Relaxed structures: Cmcm TiSi2(010) on Fm-3m Cu(100)

1 cell of TiSi2(010) on 2 of Cu(100), with [001] along [001]; the film is strained by +1.3% and +0.2% in the plane and −0.3% along its normal. The learned potential PET-MAD placed the film on the substrate, for up to three pairs of terminations. DFT then relaxed up to 6 Å on each side of the interface, with the rest of the substrate held and the rest of the film rigid, and the same atoms of each slab alone.

The interface (14 Cu, 8 Si and 4 Ti atoms), relaxed in r2SCAN+rVV10:
26
Lattice="2.5239 2.5239 0 -2.5239 2.5239 0 0 0 38.4" pbc="T T F"
Cu 0 2.523 7.256
Cu 0 5.047 7.256
Cu -1.263 3.784 8.974
Cu 1.261 3.784 8.974
Cu 0.001 0.001 10.752
Cu 0.001 2.525 10.752
Cu -1.262 1.262 12.506
Cu 1.262 1.262 12.506
Cu -0.001 2.524 14.257
Cu 2.523 2.524 14.257
Cu 1.26 1.262 16.025
Cu 1.26 3.786 16.008
Cu -0.002 2.524 17.792
Cu 2.522 2.524 17.791
Si 1.259 3.786 19.376
Ti 1.26 1.262 20.015
Si -0.003 2.524 21.953
Si 2.521 2.524 21.954
Ti 1.258 3.786 23.95
Si 1.258 1.262 24.52
Si 2.521 2.522 26.098
Ti -0.001 2.521 26.66
Si -1.261 1.264 28.659
Si 1.264 1.265 28.674
Ti 2.522 2.524 30.628
Si -0.002 2.522 31.194

The strained slab of Cmcm TiSi2(010) alone (8 Si and 4 Ti atoms), relaxed in r2SCAN+rVV10:
12
Lattice="2.5239 2.5239 0 -2.5239 2.5239 0 0 0 25.6" pbc="T T F"
Si 1.257 3.788 7.008
Ti 1.257 1.264 7.471
Si -0.005 2.527 9.43
Si 2.519 2.527 9.437
Ti 1.257 3.788 11.426
Si 1.257 1.265 12.017
Si 2.52 2.525 13.595
Ti -0.002 2.524 14.157
Si -1.262 1.266 16.156
Si 1.263 1.267 16.171
Ti 2.52 2.526 18.125
Si -0.003 2.524 18.69

The interface (14 Cu, 8 Si and 4 Ti atoms), relaxed in r2SCAN+rVV10:
26
Lattice="2.5239 2.5239 0 -2.5239 2.5239 0 0 0 38.4" pbc="T T F"
Cu 0 2.523 7.361
Cu 0 5.047 7.361
Cu -1.263 3.784 9.079
Cu 1.261 3.784 9.079
Cu 0.001 0.001 10.857
Cu 0.001 2.525 10.857
Cu -1.262 1.262 12.611
Cu 1.262 1.262 12.611
Cu -2.524 2.523 14.37
Cu 0 2.523 14.369
Cu 1.262 3.785 16.119
Cu -1.261 3.785 16.151
Cu 0.001 2.522 17.902
Cu 0.001 5.046 17.913
Ti -1.261 3.783 19.889
Si 1.263 3.783 19.896
Si 0.001 2.521 21.782
Ti 0.001 5.045 22.476
Si -1.261 3.782 24.429
Si 1.263 3.783 24.438
Ti 0.001 2.521 26.422
Si 0.002 5.045 27.026
Si -1.26 3.78 28.649
Ti 1.264 3.779 29.123
Si 0.004 2.516 31.132
Si -0.001 5.043 31.147

The strained slab of Cmcm TiSi2(010) alone (8 Si and 4 Ti atoms), relaxed in r2SCAN+rVV10:
12
Lattice="2.5239 2.5239 0 -2.5239 2.5239 0 0 0 25.6" pbc="T T F"
Ti -1.258 3.782 7.134
Si -1.258 1.258 7.289
Si 0.003 2.52 9.032
Ti 0.003 5.044 9.725
Si -1.258 1.258 11.7
Si -1.258 3.782 11.692
Ti 0.004 2.52 13.674
Si -2.519 2.52 14.279
Si -1.258 3.779 15.901
Ti 1.267 3.779 16.375
Si 0.007 2.516 18.385
Si 0.002 5.042 18.399

The interface (14 Cu, 8 Si and 4 Ti atoms), relaxed in r2SCAN+rVV10:
26
Lattice="2.5239 2.5239 0 -2.5239 2.5239 0 0 0 38.4" pbc="T T F"
Cu 0 2.523 7.42
Cu 0 5.047 7.42
Cu -1.263 3.784 9.138
Cu 1.261 3.784 9.138
Cu 0.001 0.001 10.915
Cu 0.001 2.525 10.915
Cu -1.262 1.262 12.669
Cu 1.262 1.262 12.669
Cu 0.001 0 14.42
Cu 0 2.524 14.432
Cu -1.261 1.262 16.188
Cu 1.263 1.262 16.187
Cu -2.523 2.525 17.927
Cu 0.001 2.525 18.121
Si -1.26 1.263 19.826
Si -1.26 3.787 19.828
Ti -2.522 2.525 21.825
Si 0.002 2.525 22.462
Si -1.26 1.263 24.048
Ti -1.26 3.787 24.58
Si 0.002 0.003 26.558
Si 0.001 2.525 26.564
Ti 1.261 3.785 28.516
Si 1.262 1.263 29.168
Si 0.002 0.002 30.893
Ti 0.001 2.525 31.065

The strained slab of Cmcm TiSi2(010) alone (8 Si and 4 Ti atoms), relaxed in r2SCAN+rVV10:
12
Lattice="2.5239 2.5239 0 -2.5239 2.5239 0 0 0 25.6" pbc="T T F"
Si -1.258 1.264 7.096
Si -1.258 3.788 7.116
Ti -2.52 2.527 9.207
Si 0.004 2.526 9.659
Si -1.258 1.265 11.303
Ti -1.258 3.789 11.918
Si 0.004 0.004 13.897
Si 0.003 2.527 13.902
Ti -1.261 1.263 15.854
Si 1.264 1.265 16.506
Si 0.004 0.003 18.231
Ti 0.003 2.526 18.403
